Relaxed surfaces of MoNb2O3 (P4/mmm)

Miller indices refer to the conventional cell with roughly a = 4.2 Å, c = 4.2 Å. A slab's termination, or an adsorbate's site, needn't be the most stable one. Unless it was free, the lattice is the bulk crystal's, which may come from another functional.

A (100) slab (2 Mo, 4 Nb and 6 O atoms), relaxed in RPBE with the first 6 atoms held:
12
Lattice="4.2109 0 0 0 4.2258 0 0 0 21.1187" pbc="T T F"
O 0 0 9.503
Nb 2.105 0 9.503
Mo 0 2.113 9.503
O 2.105 0 11.616
O 0 2.113 11.616
Nb 2.105 2.113 11.616
O 2.105 0 7.452
O 0 2.113 7.46
Nb 2.105 2.113 7.577
Mo 0 2.113 13.625
Nb 2.105 0 13.669
O 0 0 14.229

A (100) slab (2 Mo, 4 Nb and 6 O atoms), relaxed in RPBE with the first 6 atoms held:
12
Lattice="4.2109 0 0 0 4.2258 0 0 0 21.1187" pbc="T T F"
O 2.105 0 6.202
O 0 2.113 6.21
Nb 2.105 2.113 6.327
O 0 0 8.253
Nb 2.105 0 8.253
Mo 0 2.113 8.253
O 2.105 0 10.446
O 0 2.113 10.37
Nb 2.105 2.113 10.569
Mo 0 2.113 12.431
Nb 2.105 0 12.511
O 0 0 13.054

A (100) slab (2 Mo, 4 Nb and 6 O atoms), relaxed in RPBE with the first 6 atoms held:
12
Lattice="4.2109 0 0 0 4.2258 0 0 0 21.1187" pbc="T T F"
O 0 0 5.64
Nb 2.105 0 6.2
Mo 0 2.113 6.244
O 2.105 0 8.253
O 0 2.113 8.253
Nb 2.105 2.113 8.253
O 0 0 10.363
Mo 0 2.113 10.441
Nb 2.105 0 10.463
Nb 2.105 2.113 12.362
O 2.105 0 12.492
O 0 2.113 12.478

A (100) slab with N added as an adsorbate (4 Mo, 1 N, 8 Nb and 12 O atoms), relaxed in RPBE with the first 12 atoms held:
25
Lattice="4.2109 4.2258 0 -4.2109 4.2258 0 0 0 21.1187" pbc="T T F"
O 0 2.113 6.21
O -2.105 4.226 6.202
O 2.105 4.226 6.202
O 0 6.339 6.21
Nb -2.105 2.113 6.327
Nb 2.105 2.113 6.327
O 0 0 8.253
Mo 0 2.113 8.253
Nb -2.105 4.226 8.253
O 0 4.226 8.253
Nb 2.105 4.226 8.253
Mo 0 6.339 8.253
O 0.028 2.113 10.401
Nb 2.106 2.113 10.438
O -2.106 4.243 10.439
O 2.105 4.209 10.439
O -0.028 6.339 10.401
Nb -2.105 2.113 10.455
Mo -0.218 2.113 12.467
Nb -2.106 4.07 12.521
Nb 2.105 4.382 12.521
Mo 0.219 6.339 12.468
O 0 0 12.853
O 0 4.225 12.853
N -2.104 2.113 13.498

A (100) slab (4 Mo, 8 Nb and 12 O atoms), relaxed in RPBE with the first 12 atoms held:
24
Lattice="4.2109 4.2258 0 -4.2109 4.2258 0 0 0 21.1187" pbc="T T F"
O 0 2.113 6.21
O -2.105 4.226 6.202
O 2.105 4.226 6.202
O 0 6.339 6.21
Nb -2.105 2.113 6.327
Nb 2.105 2.113 6.327
O 0 0 8.253
Mo 0 2.113 8.253
Nb -2.105 4.226 8.253
O 0 4.226 8.253
Nb 2.105 4.226 8.253
Mo 0 6.339 8.253
O 0 2.113 10.37
O -2.106 4.226 10.446
O 2.105 4.226 10.446
O 0 6.339 10.371
Nb -2.105 2.113 10.575
Nb 2.106 2.113 10.574
Mo 0.001 2.113 12.431
Mo 0 6.339 12.433
Nb -2.106 4.226 12.512
Nb 2.105 4.225 12.512
O 0 0 13.054
O 0 4.225 13.054
